Relaxed surfaces of Sc5SbTe5 (C2/m)

Miller indices refer to the conventional cell with roughly a = 13.1 Å, b = 5.9 Å, c = 8.3 Å, beta = 108.3°. A slab's termination, or an adsorbate's site, needn't be the most stable one. Unless it was free, the lattice is the bulk crystal's, which may come from another functional.

A (010) slab (4 Sb, 20 Sc and 20 Te atoms), relaxed in r2SCAN:
44
Lattice="8.2653 0 0 4.1207 12.4239 0 0 0 23.7204" pbc="T T F"
Te 6.193 6.212 7.055
Te 2.016 2.141 7.303
Te 6.241 2.142 7.302
Sb 2.06 6.212 7.3
Te 6.145 10.282 7.302
Te 10.37 10.283 7.303
Sc 0 0 7.705
Sc 4.106 4.176 7.69
Sc 8.27 4.215 7.705
Sc 4.116 8.209 7.705
Sc 8.28 8.247 7.69
Te 4.133 0 10.273
Sc 2.07 2.018 10.258
Sc 6.19 2.011 10.265
Sc 2.06 6.212 10.334
Sc 6.196 10.413 10.265
Sc 10.316 10.406 10.258
Sb 0 0 10.481
Te 8.235 4.147 10.501
Te 4.162 4.156 10.474
Te 4.151 8.277 10.501
Te 8.224 8.268 10.474
Te 2.09 2.065 13.22
Te 6.164 2.056 13.247
Sb 2.06 6.212 13.24
Te 6.222 10.368 13.247
Te 10.296 10.359 13.22
Sc 0 0 13.386
Te 6.193 6.212 13.448
Sc 4.136 4.201 13.455
Sc 8.255 4.194 13.462
Sc 4.131 8.23 13.462
Sc 8.25 8.223 13.455
Sc 2.056 1.997 16.016
Sc 6.22 2.036 16.03
Sc 2.06 6.212 16.015
Sc 6.166 10.388 16.03
Sc 10.33 10.427 16.016
Sb 0 0 16.42
Te 4.084 4.07 16.419
Te 8.31 4.071 16.417
Te 4.076 8.353 16.417
Te 8.302 8.354 16.419
Te 4.133 0 16.665

A (20-1) slab (2 Sb, 10 Sc and 10 Te atoms), relaxed in r2SCAN with the first 11 atoms held:
22
Lattice="5.8802 0 0 2.9401 8.7801 0 0 0 23.7515" pbc="T T F"
Te 5.88 0.01 10.4
Te 2.94 2.929 10.434
Sc 5.88 2.977 10.38
Te 5.88 5.86 10.417
Sc 5.88 8.742 10.454
Sc 0 0 13.341
Sb 2.94 0 13.341
Te 2.94 5.842 13.331
Sc 5.88 5.893 13.298
Sc 2.94 2.887 13.384
Te 5.88 2.939 13.351
Te 2.94 5.898 7.026
Te 2.94 0.004 7.338
Sb 5.88 2.926 7.322
Sc 5.88 0.053 7.638
Sc 2.94 2.989 7.64
Sc 5.88 5.791 7.664
Sc 2.94 0.084 16.093
Sc 2.94 5.732 16.122
Te 2.94 2.927 16.315
Te 5.88 5.946 16.343
Te 2.94 8.654 16.368
